Relaxed crystal structures

Pb4TiIr3O14 (R-3m), relaxed in r2SCAN:
{"group": "R-3m", "cell": {"a": 7.241, "c": 18.078}, "sites": [["Pb", "3b", 0, 0, 0.5], ["Pb", "9e", 0.5, 0, 0], ["Ti", "3a", 0, 0, 0], ["Ir", "9d", 0.5, 0, 0.5], ["O", "18h", 0.1365, 0.8635, 0.192], ["O", "18h", 0.8673, 0.1327, 0.0598], ["O", "6c", 0, 0, 0.3782]]}

Pb4Ir3WO14 (R-3m), relaxed in r2SCAN:
{"group": "R-3m", "cell": {"a": 7.317, "c": 18.227}, "sites": [["Pb", "3b", 0, 0, 0.5], ["Pb", "9e", 0.5, 0, 0], ["W", "3a", 0, 0, 0], ["Ir", "9d", 0.5, 0, 0.5], ["O", "18h", 0.1348, 0.8652, 0.1933], ["O", "18h", 0.8745, 0.1255, 0.0602], ["O", "6c", 0, 0, 0.379]]}

Pb3BiIr4O14 (R-3m), relaxed in r2SCAN:
{"group": "R-3m", "cell": {"a": 7.272, "c": 17.86}, "sites": [["Bi", "3b", 0, 0, 0.5], ["Pb", "9e", 0.5, 0, 0], ["Ir", "3a", 0, 0, 0], ["Ir", "9d", 0.5, 0, 0.5], ["O", "18h", 0.1366, 0.8634, 0.1932], ["O", "18h", 0.8639, 0.1361, 0.057], ["O", "6c", 0, 0, 0.376]]}

Pb3Ir3O11 (Pn-3), relaxed in r2SCAN:
{"group": "Pn-3", "origin": 2, "cell": {"a": 9.519}, "sites": [["Pb", "8e", 0.3832, 0.3832, 0.3832], ["Pb", "4b", 0, 0, 0], ["Ir", "12g", 0.4085, 0.75, 0.25], ["O", "8e", 0.1398, 0.1398, 0.1398], ["O", "12f", 0.62, 0.25, 0.25], ["O", "24h", 0.5958, 0.2414, 0.5439]]}

Pb3Ir3O11 (Pn-3), no spin, relaxed in r2SCAN:
{"group": "Pn-3", "origin": 2, "cell": {"a": 9.523}, "sites": [["Pb", "8e", 0.3828, 0.3828, 0.3828], ["Pb", "4b", 0, 0, 0], ["Ir", "12g", 0.4088, 0.75, 0.25], ["O", "8e", 0.1405, 0.1405, 0.1405], ["O", "12f", 0.6199, 0.25, 0.25], ["O", "24h", 0.5971, 0.2419, 0.5452]]}

SrPb2Ir3O11 (Pn-3), relaxed in r2SCAN:
{"group": "Pn-3", "origin": 2, "cell": {"a": 9.555}, "sites": [["Pb", "8e", 0.379, 0.379, 0.379], ["Sr", "4b", 0, 0, 0], ["Ir", "12g", 0.4088, 0.75, 0.25], ["O", "8e", 0.1449, 0.1449, 0.1449], ["O", "12f", 0.6195, 0.25, 0.25], ["O", "24h", 0.5992, 0.2492, 0.5469]]}

Pb2BiIr3O11 (Pn-3), relaxed in r2SCAN:
{"group": "Pn-3", "origin": 2, "cell": {"a": 9.531}, "sites": [["Pb", "8e", 0.3822, 0.3822, 0.3822], ["Bi", "4b", 0, 0, 0], ["Ir", "12g", 0.4083, 0.75, 0.25], ["O", "8e", 0.1399, 0.1399, 0.1399], ["O", "12f", 0.6202, 0.25, 0.25], ["O", "24h", 0.5955, 0.24, 0.544]]}

Pb3BiRhIr3O14 (R-3m), relaxed in r2SCAN:
{"group": "R-3m", "cell": {"a": 7.254, "c": 17.84}, "sites": [["Bi", "3b", 0, 0, 0.5], ["Pb", "9e", 0.5, 0, 0], ["Rh", "3a", 0, 0, 0], ["Ir", "9d", 0.5, 0, 0.5], ["O", "18h", 0.1369, 0.8631, 0.1928], ["O", "18h", 0.8621, 0.1379, 0.0574], ["O", "6c", 0, 0, 0.3759]]}

Pb3BiIr4O14 (Pmma), relaxed in r2SCAN:
{"group": "Pmma", "cell": {"a": 7.286, "b": 7.273, "c": 10.295}, "sites": [["Bi", "2c", 0, 0, 0.5], ["Pb", "2b", 0, 0.5, 0], ["Pb", "4k", 0.25, 0.2504, 0.7517], ["Ir", "2a", 0, 0, 0], ["Ir", "2d", 0, 0.5, 0.5], ["Ir", "4k", 0.25, 0.2502, 0.2499], ["O", "2e", 0.25, 0, 0.332], ["O", "2f", 0.25, 0.5, 0.1727], ["O", "2e", 0.25, 0, 0.9211], ["O", "2f", 0.25, 0.5, 0.5792], ["O", "2e", 0.25, 0, 0.6228], ["O", "2f", 0.25, 0.5, 0.8749], ["O", "8l", 0.4536, 0.2035, 0.1251], ["O", "8l", 0.9549, 0.7055, 0.6247]]}

Pb3BiIr4O14 (C2/m), relaxed in r2SCAN:
{"group": "C2/m", "cell": {"a": 12.674, "b": 7.255, "c": 7.511, "beta": 126.55}, "sites": [["Bi", "2a", 0, 0, 0], ["Pb", "2d", 0, 0.5, 0.5], ["Pb", "4e", 0.25, 0.25, 0], ["Ir", "2c", 0, 0, 0.5], ["Ir", "2b", 0, 0.5, 0], ["Ir", "4f", 0.25, 0.25, 0.5], ["O", "4i", 0.2447, 0, 0.3903], ["O", "4i", 0.4061, 0, 0.1327], ["O", "4i", 0.093, 0, 0.8229], ["O", "8j", 0.3832, 0.2095, 0.8209], ["O", "8j", 0.1181, 0.2081, 0.5556]]}
